Relaxed structures: amorphous SiO2/HfO2 with an oxide layer of 50% Ag and 50% C

Each slab has the added oxide between SiO2 below and HfO2 above. Learned potentials melted, quenched and relaxed it. DFT then relaxed only its middle, for up to 12 steps.

A slab (Ag4C4Hf24O106Si24), relaxed in r2SCAN:
162
Lattice="10.5 0 0 0 10.5 0 0 0 30" pbc="T T F"
O 6.117 7.909 5.541
O 3.55 8.438 5.48
O 8.722 7.001 5.712
O 0.806 8.001 5.674
O 2.307 5.9 5.921
O 5.354 0.035 6.139
Si 2.321 7.546 6.102
O 6.654 5.325 6.182
Si 4.986 8.916 6.166
Si 7.18 6.887 6.272
O 6.625 2.439 6.543
Si 10.06 7.42 6.578
O 7.717 10.283 7.008
Si 6.469 0.862 7.064
O 0.992 3.598 7.115
Si 6.401 3.985 7.125
Si 1.484 5.181 7.169
O 0.138 6.085 7.339
O 9.618 8.591 7.63
O 4.889 4.062 7.694
O 2.421 7.739 7.717
O 7.299 7.582 7.758
O 4.834 8.659 7.773
Si 8.091 9.01 7.995
O 7.447 4.266 8.324
Si 1.266 2.675 8.45
O 2.571 5.163 8.395
O 0.709 1.144 8.562
O 2.889 2.609 8.641
Si 3.432 8.661 8.567
O 2.777 10.134 8.559
O 6.251 1.048 8.688
Si 3.678 4.028 8.761
Si 1.512 0.07 9.486
O 7.683 9.49 9.489
O 0.72 3.578 9.673
Si 7.574 4.662 9.864
Si 6.809 0.266 10.016
O 8.911 5.563 9.974
O 3.711 8.131 10.031
O 0.657 9.28 9.977
O 4.156 4.236 10.3
O 6.304 5.63 10.274
O 1.962 0.74 10.89
O 7.692 3.432 10.876
O 5.485 10.389 10.904
O 7.761 1.026 11.038
Si 5.063 5.214 11.223
Si 0.633 3.625 11.277
Si 9.433 5.963 11.438
O 9.752 7.52 11.39
Si 0.475 8.545 11.423
O 9.978 2.593 11.626
Si 3.408 7.795 11.562
O 0.269 5.11 11.802
O 4.159 6.409 11.848
O 1.825 7.72 11.802
Si 8.433 2.209 11.944
O 1.998 3.102 12.012
Si 2.227 1.515 12.285
Si 4.76 10.386 12.333
O 8.259 5.681 12.538
O 3.99 8.982 12.517
O 3.776 1.136 12.641
O 5.712 4.577 12.567
O 0.118 9.55 12.592
O 8.993 1.043 13.173
O 7.764 3.096 13.245
Si 7.207 4.621 13.197
O 1.249 1.104 13.527
O 5.891 0.069 13.553
Si 10.32 0.251 13.618
O 6.397 8.461 14.077
C 6.526 9.728 14.336
O 7.08 5.169 14.724
O 10.092 10.157 15.107
Ag 8.045 2.137 15.154
O 7.185 10.183 15.285
Hf 6.675 6.949 15.412
O 4.046 1.778 16.085
Ag 2.274 3.187 16.07
Ag 3.268 10.248 16.215
O 4.965 6.776 16.276
O 8.047 7.843 16.421
Hf 9.043 9.553 16.689
C 4.996 2.175 16.832
O 2.325 8.459 16.818
O 8.717 1.302 17.04
O 0.133 2.495 17.119
O 1.969 5.118 17.086
O 5.919 1.351 17.193
O 5.058 3.396 17.228
Hf 3.175 6.733 17.201
C 9.741 1.9 17.683
O 10.476 8.977 17.783
Ag 6.073 8.624 18.037
O 6.972 6.235 18.586
O 3.982 5.454 18.663
O 8.05 9.919 18.675
Hf 5.844 4.665 18.769
O 3.955 8.229 18.817
Hf 1.665 8.807 18.845
O 2.875 0.245 18.938
Hf 7.145 1.229 18.853
O 9.578 1.757 18.981
O 2.413 2.46 19.116
Hf 1.817 4.614 19.105
O 1.859 6.787 19.056
O 7.301 3.247 19.152
C 2.7 1.354 19.648
O 0.019 4.211 19.689
O 5.621 0.582 19.839
O 0.537 9.797 20.186
Hf 3.794 6.67 20.447
Hf 8.991 3.341 20.479
Hf 7.092 6.756 20.542
Hf 4.347 9.752 20.525
Hf 9.2 10.025 20.491
O 5.524 5.4 20.593
O 5.517 8.098 20.782
O 2.953 1.177 20.887
O 8.186 1.34 20.9
O 2.638 5.047 20.907
O 8.095 5.016 21.003
O 2.772 8.449 20.986
O 8.23 8.364 20.966
O 4.077 3.161 22.63
O 9.326 3.158 22.629
O 4.078 6.649 22.629
O 9.326 6.655 22.628
O 4.08 10.15 22.624
O 9.333 10.152 22.628
O 1.547 3.153 22.82
O 6.798 3.155 22.823
O 1.548 6.652 22.82
O 6.799 6.653 22.825
O 1.553 10.153 22.827
O 6.803 10.151 22.817
Hf 2.664 1.405 23.109
Hf 7.916 1.405 23.105
Hf 2.667 4.904 23.111
Hf 7.916 4.904 23.111
Hf 2.667 8.402 23.107
Hf 7.919 8.402 23.11
Hf 0.078 3.153 24.214
Hf 5.329 3.153 24.216
Hf 0.081 6.652 24.214
Hf 5.33 6.651 24.217
Hf 0.08 10.152 24.216
Hf 5.332 10.15 24.209
O 1.223 1.405 24.638
O 4.033 1.405 24.58
O 6.474 1.4 24.63
O 9.28 1.407 24.581
O 1.228 4.901 24.637
O 4.034 4.91 24.59
O 6.478 4.9 24.641
O 9.285 4.91 24.587
O 1.229 8.4 24.637
O 4.037 8.403 24.579
O 6.479 8.405 24.637
O 9.287 8.405 24.586

A slab (Ag4C4Hf24O106Si24), relaxed in r2SCAN:
162
Lattice="10.5 0 0 0 10.5 0 0 0 30" pbc="T T F"
O 10.174 3.996 5.491
O 0.719 6.55 5.559
O 10.313 9.225 5.652
O 7.575 3.194 5.793
O 9.475 1.37 5.882
O 2.319 4.42 5.869
O 6.128 1.006 5.969
O 4.923 3.544 6.144
Si 0.816 5 6.123
Si 9.132 2.937 6.199
Si 0.765 8.012 6.262
O 2.261 8.677 6.323
O 4.152 6.164 6.412
Si 10.264 0.127 6.536
Si 6.217 2.586 6.47
O 5.412 8.695 6.546
Si 3.755 4.588 6.642
O 3.888 0.28 6.722
O 1.303 0.606 6.752
Si 5.433 10.312 6.863
Si 2.505 10.096 7.125
Si 4.936 7.294 7.288
O 0.504 5.069 7.721
O 6.242 6.45 7.735
O 9.269 3.171 7.804
O 0.287 7.834 7.807
O 9.679 10.195 7.999
O 6.409 2.52 8.095
O 3.454 4.271 8.206
O 8.171 8.088 8.156
O 6.099 10.469 8.346
Si 9.75 4.507 8.589
O 4.032 7.667 8.592
Si 9.619 8.668 8.557
O 8.523 5.543 8.715
Si 7.463 6.754 8.728
O 2.544 9.824 8.717
Si 6.594 1.3 9.156
Si 3.312 8.714 9.598
O 8.118 1.17 9.728
Si 3.202 4.109 9.775
O 2.111 2.888 10.085
O 10.242 4.163 10.072
O 9.803 8.404 10.125
O 6.828 7.036 10.182
O 5.682 1.534 10.47
O 4.662 4.087 10.523
O 2.507 5.368 10.537
O 4.445 9.396 10.538
O 2.205 8.086 10.582
Si 0.698 3.165 10.919
Si 8.781 1.148 11.228
O 10.252 1.87 11.221
Si 9.475 8.656 11.689
Si 6.835 7.041 11.79
O 8.868 10.135 11.775
Si 6.031 1.597 12.065
Si 5.082 4.405 12.072
Si 4.668 9.337 12.139
O 7.642 1.773 12.205
Si 2.26 5.198 12.151
O 6.267 5.546 12.223
O 8.352 7.547 12.206
Si 1.913 8.131 12.181
O 1.189 3.964 12.27
O 5.751 8.118 12.404
O 0.412 8.702 12.452
O 5.316 0.24 12.668
O 5.448 2.964 12.72
O 1.797 6.613 12.7
O 3.209 8.949 12.802
O 3.72 4.887 12.858
O 10.264 1.394 14.146
Ag 5.888 7.587 14.833
O 2.761 2.794 14.885
C 2.989 1.652 15.039
C 10.12 2.126 15.044
O 3.177 0.521 15.147
O 1.499 5.291 15.124
O 1.158 7.484 15.212
C 0.752 6.315 15.437
O 7.079 1.379 15.547
O 7.847 8.159 15.819
Ag 10.357 9.05 15.778
O 10.057 2.889 15.915
Hf 3.35 4.935 15.994
O 10.12 6.069 15.99
O 4.301 6.589 16.12
O 7.456 4.58 16.268
Hf 7.123 10.098 16.549
O 9.29 0.136 16.658
O 4.761 3.709 16.675
Hf 8.192 6.321 16.75
O 5.402 8.998 16.744
Hf 6.648 2.788 16.868
O 5.711 0.994 17.591
O 2.708 5.098 17.787
Hf 4.777 7.543 17.92
O 6.687 6.863 18.01
O 2.642 10.042 17.998
O 8.168 2.066 18.286
C 1.855 9.12 18.422
O 7.808 9.676 18.446
O 2.327 7.922 18.524
Hf 9.518 0.424 18.561
O 3.355 2.26 18.637
O 8.895 5.829 18.614
Ag 9.941 3.893 18.708
O 0.626 9.393 18.704
Hf 4.316 0.436 18.889
Hf 4.135 4.204 18.899
Ag 0.573 6.485 18.881
O 6.067 3.516 18.972
O 0.325 1.912 19.149
O 5.05 8.971 19.404
O 5.017 5.957 19.495
Hf 7.14 5.864 19.874
Hf 7.215 2.302 20.109
Hf 1.998 2.219 20.152
Hf 6.853 9.463 20.184
O 5.801 0.809 20.263
O 8.394 0.549 20.523
O 3 3.963 20.547
O 3.007 0.61 20.586
O 8.055 4.12 20.606
O 7.759 7.625 20.553
O 1.731 2.352 22.242
O 6.981 2.354 22.247
O 1.722 5.838 22.245
O 6.972 5.838 22.247
O 1.729 9.342 22.244
O 6.981 9.341 22.245
O 4.256 2.347 22.44
O 9.505 2.344 22.437
O 4.248 5.846 22.446
O 9.499 5.84 22.442
O 4.251 9.343 22.441
O 9.505 9.338 22.434
Hf 3.14 0.596 22.729
Hf 8.392 0.591 22.727
Hf 3.135 4.094 22.732
Hf 8.382 4.09 22.733
Hf 3.135 7.593 22.733
Hf 8.387 7.589 22.73
Hf 0.472 2.343 23.825
Hf 5.723 2.346 23.83
Hf 0.467 5.838 23.829
Hf 5.719 5.843 23.833
Hf 0.471 9.339 23.825
Hf 5.721 9.343 23.827
O 1.763 0.595 24.194
O 7.014 0.595 24.194
O 1.759 4.092 24.203
O 7.009 4.094 24.208
O 1.759 7.591 24.2
O 7.011 7.591 24.198
O 4.575 0.594 24.255
O 9.824 0.589 24.252
O 4.568 4.094 24.261
O 9.817 4.09 24.259
O 4.57 7.598 24.262
O 9.82 7.591 24.257

A slab (Ag4C4Hf24O106Si24), relaxed in r2SCAN:
162
Lattice="10.5 0 0 0 10.5 0 0 0 30" pbc="T T F"
O 3.506 0.895 5.46
O 6.03 0.002 5.587
O 0.724 1.404 5.61
O 8.492 1.073 5.688
O 3.828 8.836 5.899
Si 4.524 10.298 6.123
Si 2.151 1.126 6.343
Si 7.138 0.727 6.533
Si 9.848 1.529 6.467
O 7.426 4.479 6.516
O 1.508 7.546 6.46
O 4.62 3.964 6.572
O 1.972 4.996 6.669
O 9.909 5.659 6.75
O 9.697 3.078 6.874
Si 2.565 8.672 6.943
O 6.497 2.115 7.103
Si 0.924 6.165 7.134
O 1.912 10.171 7.064
O 2.488 2.455 7.239
Si 6.124 3.7 7.175
Si 3.104 3.962 7.239
Si 8.919 4.444 7.222
O 7.571 10.186 7.716
O 4.598 0.019 7.761
O 9.974 0.565 7.78
O 3.237 8.404 8.417
Si 8.942 10.105 8.598
O 6.092 4.233 8.718
O 3.309 4.565 8.704
O 0.801 6.593 8.703
O 8.658 4.427 8.84
O 9.435 8.549 8.833
Si 4.135 9.627 9.046
Si 10.484 7.593 9.669
Si 7.331 4.24 9.773
O 5.438 9.083 9.854
O 8.721 0.327 10.023
O 3.228 10.478 10.095
Si 3.572 4.701 10.25
O 0.92 8.647 10.473
O 7.191 2.857 10.614
O 4.519 5.929 10.734
O 4.221 3.343 10.822
O 7.358 5.407 10.899
O 9.907 6.648 10.87
O 2.159 4.927 11.031
Si 5.815 9.182 11.445
Si 8.514 0.006 11.592
Si 3.337 0.123 11.719
O 7.409 9.317 11.653
Si 0.747 9.158 11.999
O 4.899 10.363 12.056
Si 7.058 2.552 12.214
O 5.286 7.917 12.239
O 9.981 10.139 12.171
O 3.03 1.578 12.276
Si 4.723 6.447 12.271
Si 4.034 2.82 12.352
O 2.2 9.687 12.43
O 7.931 1.23 12.456
Si 7.41 5.324 12.536
Si 10.125 6.484 12.473
Si 2.255 5.113 12.646
O 5.552 2.491 12.8
O 7.793 3.801 12.968
O 0.703 5.397 13.047
O 5.9 5.618 13.037
O 3.236 6.405 12.975
O 0.338 7.885 12.975
O 8.647 6.234 13.084
O 3.198 3.916 13.225
O 0.854 2.791 14.316
O 6.479 9.489 14.824
Ag 9.341 3.134 14.887
Ag 1.38 8.034 14.95
O 4.684 0.328 15.121
O 9.178 0.127 15.229
C 1.515 2.509 15.363
C 5.475 9.807 15.426
O 2.045 1.327 15.455
C 8.958 9.637 15.78
O 6.307 4.495 16.099
O 1.691 3.375 16.311
O 8.802 8.611 16.319
Ag 2.558 5.859 16.526
O 4.961 9.157 16.49
Hf 3.228 0.108 16.596
O 1.948 9.065 16.602
O 8.083 3.197 16.673
C 7.133 4.105 16.89
O 3.139 1.626 17.951
Ag 5.044 3.161 18.069
O 3.248 4.543 18.247
O 7.25 4.501 18.178
O 3.501 7.233 18.213
O 0.048 1.971 18.279
O 0.068 4.507 18.347
O 6.994 7.231 18.318
O 10.479 7.244 18.318
O 10.418 9.719 18.414
O 7.029 9.758 18.369
O 3.525 9.734 18.487
Hf 1.761 3.159 18.555
Hf 9.014 3.259 18.622
Hf 1.69 8.421 18.644
Hf 5.289 8.412 18.591
Hf 8.733 8.383 18.749
O 5.307 1.609 19.694
Hf 0 0.576 19.837
O 8.55 1.669 19.759
Hf 3.522 5.767 19.836
Hf 6.913 0.474 19.936
Hf 3.517 0.659 19.903
Hf 6.893 5.82 19.882
Hf 0.043 5.857 19.883
O 1.789 1.745 20.1
O 8.728 6.925 20.143
O 1.784 6.951 20.084
O 5.218 7.002 20.067
O 1.737 4.409 20.321
O 8.761 4.395 20.292
O 5.275 4.528 20.316
O 5.258 9.623 20.339
O 1.706 9.697 20.294
O 8.746 9.661 20.364
O 3.493 0.327 21.995
O 6.997 0.328 21.997
O 10.498 0.329 21.991
O 0 5.578 21.987
O 3.485 5.579 21.987
O 6.989 5.578 21.983
O -0.001 3.052 22.189
O 3.496 3.051 22.188
O 7.001 3.053 22.185
O 3.492 8.303 22.188
O 6.994 8.302 22.179
O 10.493 8.303 22.182
Hf 1.747 4.169 22.475
Hf 5.247 4.168 22.469
Hf 8.75 4.167 22.472
Hf 1.743 9.42 22.476
Hf 5.244 9.42 22.479
Hf 8.745 9.42 22.475
Hf 3.498 1.582 23.578
Hf 6.999 1.585 23.578
Hf 10.499 1.581 23.579
Hf 3.49 6.83 23.573
Hf 6.992 6.832 23.568
Hf 10.493 6.834 23.572
O 8.752 0.289 23.948
O 1.743 5.54 23.949
O 5.24 5.539 23.938
O 8.743 5.542 23.939
O 1.745 0.289 23.95
O 5.247 0.29 23.952
O 1.749 2.731 24.006
O 5.25 2.732 23.998
O 8.748 2.732 24.005
O 1.739 7.982 24.002
O 5.245 7.979 24
O 8.74 7.982 23.999

A slab (Ag4C4Hf24O106Si24), relaxed in r2SCAN:
162
Lattice="10.5 0 0 0 10.5 0 0 0 29" pbc="T T F"
O 4.682 3.587 5.027
O 3.889 1.062 5.112
O 7.399 4.626 5.139
O 5.248 6.187 5.105
O 4.439 8.883 5.202
O 0.279 1.008 5.544
O 2.062 2.992 5.464
Si 5.783 4.693 5.523
O 9.86 3.636 5.716
Si 3.622 2.554 5.751
O 8.658 9.953 5.8
O 9.553 6.292 5.874
Si 5.192 7.603 5.9
Si 4.602 10.347 5.909
Si 0.587 2.57 6.036
Si 8.778 4.847 6.04
O 6.201 0.14 6.077
O 6.732 8.081 6.177
O 0.325 8.695 6.311
Si 10.162 10.208 6.341
Si 7.301 9.563 6.579
Si 10.303 7.266 6.965
O 5.727 4.439 7.115
O 4.367 7.405 7.27
O 3.867 2.398 7.37
O 4.069 10.345 7.454
O 8.222 4.952 7.587
O 1.017 6.368 7.581
O 0.714 2.523 7.652
O 10.142 0.188 7.896
O 9.318 7.638 8.209
O 7.586 9.566 8.182
Si 6.739 4.906 8.273
Si 4.22 1.172 8.396
Si 10.347 1.604 8.663
Si 4.479 6.776 8.743
O 3.243 5.714 8.889
O 5.981 6.192 8.884
O 8.938 2.344 8.956
Si 1.643 5.96 9.019
O 5.691 1.349 9.09
Si 8.503 8.649 9.174
O 6.858 3.9 9.499
O 3.206 0.983 9.642
O 0.96 4.648 9.727
O 4.281 7.877 9.895
O 1.328 7.207 10.019
O 0.593 1.419 10.056
Si 8.136 3.155 10.109
O 7.54 7.865 10.231
O 9.491 9.478 10.18
Si 6.15 1.171 10.66
O 9.079 4.274 10.817
O 6.502 10.131 10.906
O 7.446 2.055 11.083
Si 0.162 4.457 11.14
Si 3.479 0.753 11.238
Si 4.118 8.183 11.476
Si 6.963 8.707 11.509
O 4.858 1.538 11.579
Si 1.321 7.196 11.643
O 3.63 9.701 11.607
Si 0.709 1.55 11.656
Si 9.707 9.456 11.804
O 0.482 3.123 12.014
O 2.228 1.271 12.093
O 0.623 5.747 12.054
O 2.89 7.287 12.112
O 5.619 8.014 12.132
O 0.406 8.413 12.173
O 10.181 0.451 12.281
O 8.268 9.016 12.46
Ag 0.567 4.788 14.306
O 6.287 1.802 14.445
O 9.14 6.583 14.387
C 7.323 2.244 14.678
O 8.401 2.686 14.827
O 2.365 3.227 15.111
C 9.037 7.005 15.522
Ag 4.367 3.942 15.579
O 0.763 1.879 15.885
C 1.996 2.287 15.883
O 6.265 4.729 15.907
O 7.851 7.313 16.082
O 10.079 4.469 16.203
O 10.093 7.213 16.313
Ag 7.872 9.386 16.567
O 2.843 1.729 16.668
O 8.025 0.893 16.93
Hf 9.573 2.608 16.922
Ag 0.089 9.396 17.128
Hf 6.511 5.992 17.241
O 4.822 7.018 17.205
Hf 0.185 5.694 17.693
O 7.968 3.087 18.02
O 2.081 4.756 18.069
O 5.24 10.204 18.143
O 1.707 7.186 18.202
O 2.029 9.945 18.162
O 5.142 2.201 18.284
Hf 3.511 0.799 18.422
O 10.193 1.086 18.401
O 8.706 5.817 18.394
O 10.408 3.678 18.457
Hf 3.53 6.237 18.5
Hf 6.859 1.271 18.591
O 5.319 4.981 18.633
O 6.912 7.858 19.286
C 10.466 1.106 19.642
O 3.035 2.426 19.629
O 10.283 7.965 19.669
Hf 1.728 8.704 19.659
Hf 4.976 3.502 19.844
Hf 1.575 3.785 19.816
Hf 8.62 3.924 19.776
O 3.657 7.771 19.803
Hf 5.362 9.058 19.797
Hf 8.571 7.111 20.024
O 6.886 2.706 20.139
O 0.272 0.009 20.233
O 6.817 10.486 20.221
O 3.348 4.963 20.295
O 10.414 5.167 20.341
O 3.575 10.318 20.251
O 10.415 2.19 20.352
O 7.346 5.367 20.399
O 1.727 3.873 21.943
O 5.226 3.873 21.942
O 8.721 3.875 21.945
O 1.736 9.123 21.939
O 5.238 9.123 21.944
O 8.732 9.125 21.94
O 1.729 1.152 22.133
O 5.23 1.151 22.14
O 8.729 1.155 22.137
O 1.73 6.402 22.137
O 5.232 6.402 22.139
O 8.731 6.402 22.138
Hf 3.479 0.038 22.423
Hf 6.98 0.038 22.426
Hf 10.479 0.04 22.419
Hf 3.48 5.289 22.424
Hf 6.979 5.287 22.427
Hf 10.479 5.289 22.426
Hf 1.727 2.624 23.526
Hf 5.226 2.626 23.528
Hf 8.726 2.625 23.53
Hf 1.733 7.876 23.525
Hf 5.235 7.876 23.529
Hf 8.733 7.876 23.527
O 3.474 1.481 23.949
O 3.475 3.923 23.901
O 6.97 3.92 23.904
O 10.472 3.92 23.9
O 3.482 6.732 23.949
O 3.484 9.174 23.9
O 6.986 9.172 23.902
O 10.482 9.171 23.892
O 6.978 1.478 23.954
O 10.479 1.477 23.95
O 6.984 6.728 23.954
O 10.484 6.73 23.953

A slab (Ag4C4Hf24O106Si24), relaxed in r2SCAN:
162
Lattice="10.5 0 0 0 10.5 0 0 0 30" pbc="T T F"
O 6.951 3.549 5.498
O 6.337 0.711 5.568
O 8.089 6.135 5.824
O 4.456 2.57 5.869
O 9.718 8.455 5.881
Si 6.037 2.273 6.01
O 1.895 8.942 6.032
O 7.079 8.586 6.05
O 0.237 0.528 6.175
Si 8.378 7.651 6.416
O 2.039 2.406 6.505
Si 7.242 4.876 6.471
Si 0.393 9.435 6.474
O 4.548 9.423 6.54
Si 6.135 9.835 6.489
O 3.613 6.975 6.56
O 5.799 5.492 6.864
Si 3.227 8.515 6.887
O 9.952 2.892 6.996
Si 0.662 1.818 7.081
Si 3.451 2.865 7.124
O 3.433 4.455 7.407
Si 4.321 5.8 7.43
O 6.229 2.314 7.607
O 8.01 4.345 7.815
O 8.595 7.397 8.003
O 6.647 10.227 7.987
O 0.296 9.447 8.087
Si 8.977 3.139 8.279
O 3.767 2.085 8.542
O 2.76 8.645 8.461
Si 6.831 1.205 8.608
O 0.946 1.65 8.692
O 8.358 1.677 8.71
O 4.397 6.359 8.927
Si 1.286 8.733 9.149
O 0.512 7.299 9.325
Si 9.362 7.348 9.458
O 9.829 3.495 9.608
O 5.974 1.43 9.956
Si 4.431 1.948 10.006
Si 0.627 2.59 9.986
O 8.889 8.703 10.234
O 1.743 3.706 10.303
O 8.999 6.138 10.52
Si 4.543 6.493 10.495
O 1.301 9.546 10.531
O 4.297 3.41 10.69
O 3.659 0.841 10.895
O 4.839 8.033 10.908
O 5.789 5.642 11.087
O 3.195 5.815 11.113
O 0.496 1.567 11.215
Si 2.961 4.21 11.207
Si 0.79 0.054 11.707
Si 8.669 8.988 11.822
O 7.06 9.253 12.017
Si 8.972 6.089 12.157
Si 5.592 8.56 12.266
O 9.84 10.031 12.27
Si 3.646 0.457 12.481
Si 6.095 5.599 12.681
O 8.96 7.631 12.669
O 2.062 0.103 12.757
O 2.79 3.808 12.76
O 7.681 5.334 12.785
O 10.235 5.333 12.865
O 4.584 9.68 12.86
O 5.773 7.169 13.177
O 4.284 1.738 13.273
O 5.3 4.375 13.406
Si 4.066 3.313 13.633
C 10.115 4.884 14.167
O 10.281 3.695 14.363
O 7.856 10.488 14.791
O 0.945 1.362 14.932
Ag 7.525 8.248 14.962
O 9.864 5.788 15.052
O 3.635 3.215 15.217
O 3.04 5.338 15.188
C 2.896 4.217 15.73
C 1.341 0.767 15.832
C 7.396 0.298 15.91
Ag 1.76 6.823 15.966
Ag 9.471 2.731 16.262
O 6.317 10.284 16.433
O 1.741 0.13 16.729
O 7.994 1.109 16.746
O 2.116 3.903 16.663
O 7.673 7.089 16.794
Hf 9.373 6.144 17.14
O 0.421 7.591 17.39
O 8.442 4.375 17.481
Hf 6.816 0.314 18.471
O 5.804 2.244 18.497
O 0.448 5.296 18.517
O 5.441 9.031 18.542
O 3.119 2.056 18.619
O 0.575 2.163 18.553
O 3.059 5.635 18.584
Hf 6.89 7.53 18.643
O 6.018 5.515 18.682
O 8.019 9.242 18.672
Hf 2.007 3.819 18.82
O 2.546 9.112 18.82
Hf 7.165 3.718 18.908
Hf 1.812 7.218 18.927
Hf 1.916 0.512 19.075
O 8.666 6.591 19.147
O 8.19 1.661 19.291
Hf 4.58 2.116 20.146
Hf 4.572 5.599 20.131
Hf 9.858 2.18 20.163
Hf 9.911 5.51 20.242
Hf 4.356 9.09 20.21
O 3.43 3.865 20.314
O 8.66 3.932 20.286
Ag 9.301 9.184 20.289
O 3.423 7.303 20.389
O 5.898 0.345 20.47
O 3.35 0.402 20.483
O 0.584 0.497 20.573
O 0.748 3.826 20.602
O 5.938 3.794 20.643
O 0.679 7.159 20.563
O 5.988 7.38 20.581
O 4.784 2.096 22.285
O 10.035 2.095 22.279
O 4.784 5.595 22.286
O 10.035 5.596 22.28
O 4.785 9.095 22.285
O 10.036 9.095 22.281
O 2.062 2.09 22.48
O 7.31 2.091 22.481
O 2.062 5.591 22.479
O 7.311 5.592 22.48
O 2.063 9.091 22.477
O 7.313 9.09 22.481
Hf 0.95 0.341 22.764
Hf 6.199 0.34 22.77
Hf 0.95 3.841 22.764
Hf 6.198 3.841 22.769
Hf 0.95 7.341 22.763
Hf 6.199 7.341 22.769
Hf 3.535 2.089 23.87
Hf 8.787 2.09 23.864
Hf 3.534 5.59 23.869
Hf 8.786 5.59 23.866
Hf 3.534 9.089 23.868
Hf 8.787 9.089 23.867
O 4.83 0.342 24.242
O 10.082 0.344 24.237
O 4.831 3.842 24.243
O 10.082 3.842 24.236
O 4.83 7.343 24.243
O 10.083 7.343 24.238
O 2.39 0.34 24.292
O 7.642 0.34 24.293
O 2.389 3.841 24.291
O 7.642 3.841 24.291
O 2.389 7.34 24.291
O 7.641 7.34 24.294

A slab (Ag4C4Hf24O106Si24), relaxed in r2SCAN:
162
Lattice="10.5 0 0 0 10.5 0 0 0 30" pbc="T T F"
O 7.549 8.555 5.449
O 9.002 6.321 5.63
O 10.416 8.448 5.585
O 5.518 10.246 5.793
O 6.22 2.295 5.98
Si 8.935 7.883 5.99
O 3.552 1.296 6.09
O 8.865 1.651 6.173
O 2.024 6.709 6.242
O 2.268 9.375 6.202
O 0.997 1.225 6.319
O 8.237 4.099 6.44
O 0.493 4.634 6.388
Si 5.123 1.172 6.47
Si 1.264 8.144 6.489
Si 6.49 9.203 6.528
Si 2.34 0.419 6.724
Si 7.66 2.62 6.692
Si 9.44 5.14 6.658
Si 10.136 1.412 7.143
Si 1.809 5.321 7.109
O 3.163 4.462 7.411
O 5.609 8.139 7.383
O 8.773 8.165 7.598
O 7.305 10.165 7.576
O 9.89 0.076 8.022
O 0.75 8.021 8.038
O 5.156 1.197 8.108
O 9.471 5.821 8.136
O 10.246 2.674 8.172
O 2.434 0.303 8.334
O 7.465 2.416 8.296
Si 8.641 9.618 8.3
O 1.423 5.681 8.662
O 5.323 3.706 8.808
Si 4.047 4.688 8.803
O 4.529 6.225 8.814
Si 0.167 6.698 8.834
Si 5.025 7.752 8.859
Si 6.013 2.256 9.005
O 3.753 8.69 9.275
Si 2.838 9.983 9.663
Si 10.309 2.834 9.762
O 6.253 7.834 9.931
O 8.432 9.425 9.869
O 1.337 2.545 10.239
O 3.29 4.325 10.188
O 10.302 7.134 10.313
O 9.922 4.283 10.411
O 6.197 1.785 10.534
O 9.299 1.783 10.467
O 1.47 9.693 10.514
O 3.738 0.421 10.628
Si 7.337 8.669 10.796
Si 2.338 3.461 11.149
O 6.518 9.797 11.572
Si 9.814 7.359 11.838
O 8.238 7.794 11.822
Si 6.373 0.867 11.872
Si 10.323 4.473 12
O 3.212 7.347 12.04
Si 9.293 1.668 12.085
O 3.101 2.467 12.149
O 1.446 4.462 12.065
Si 1.012 9.884 12.077
Si 3.541 0.912 12.167
O 10.359 0.498 12.42
C 3.855 6.454 12.411
O 0.307 8.468 12.5
O 7.771 1.347 12.591
O 9.838 5.901 12.567
O 9.726 3.122 12.722
O 5.043 0.947 12.803
O 4.5 5.561 12.768
O 2.382 10.442 12.818
O 5.652 8.099 14.075
C 6.591 7.699 14.614
Ag 8.686 1.33 15.021
O 7.524 7.232 15.131
O 7.355 10.079 15.572
O 8.365 3.513 15.92
O 10.112 8.555 16.08
Ag 0.456 10.423 16.21
Ag 10.358 2.838 16.456
C 8.158 4.635 16.472
O 9.161 5.491 16.49
C 7.42 10.135 16.805
O 1.458 1.6 17.022
O 7.038 4.954 16.989
Hf 9.072 7.431 17.131
O 7.441 0.727 17.479
O 7.528 8.982 17.489
Ag 1.367 4.998 18.59
O 10.322 7.259 18.692
O 7.841 6.761 18.828
O 2.544 6.934 18.844
O 0.218 3.125 18.949
O 5.303 3.277 18.914
O 2.624 10.118 18.887
O 0.029 10.193 18.939
Hf 1.293 1.336 18.982
O 7.858 3.257 18.979
O 5.325 6.723 18.983
O 5.534 10.219 19.028
Hf 6.566 1.639 19.179
Hf 6.665 4.976 19.167
Hf 6.485 8.365 19.305
Hf 1.476 8.503 19.338
O 2.91 1.707 20.199
O 8.074 1.243 20.405
Hf 9.373 3.323 20.407
Hf 3.857 6.674 20.419
Hf 4.009 10.274 20.418
Hf 4.061 3.339 20.54
O 2.906 4.891 20.469
Hf 9.298 6.703 20.455
O 8.098 8.653 20.466
O 8.076 5.054 20.626
Hf 9.362 10.249 20.564
O 2.869 8.519 20.822
O 0.126 1.47 20.925
O 5.384 1.511 20.922
O 5.434 4.999 20.919
O 0.023 5.087 20.907
O 5.349 8.508 20.948
O 0.151 8.454 20.966
O 4.216 3.264 22.597
O 9.469 3.268 22.587
O 4.218 6.761 22.597
O 9.469 6.76 22.587
O 4.222 10.261 22.595
O 9.472 10.26 22.587
O 1.496 3.256 22.789
O 6.743 3.26 22.792
O 1.496 6.756 22.791
O 6.745 6.759 22.793
O 1.499 10.256 22.786
O 6.746 10.259 22.788
Hf 0.386 1.505 23.071
Hf 5.634 1.508 23.081
Hf 0.383 5.006 23.074
Hf 5.631 5.01 23.082
Hf 0.386 8.505 23.072
Hf 5.634 8.509 23.08
Hf 2.967 3.255 24.181
Hf 8.221 3.259 24.175
Hf 2.968 6.755 24.181
Hf 8.222 6.757 24.176
Hf 2.969 10.255 24.178
Hf 8.223 10.257 24.173
O 9.516 1.511 24.541
O 9.515 5.011 24.548
O 9.517 8.508 24.543
O 1.822 1.504 24.602
O 4.264 1.509 24.552
O 7.077 1.508 24.602
O 1.821 5.004 24.604
O 4.262 5.01 24.555
O 7.074 5.009 24.605
O 1.822 8.507 24.603
O 4.264 8.508 24.552
O 7.076 8.51 24.603
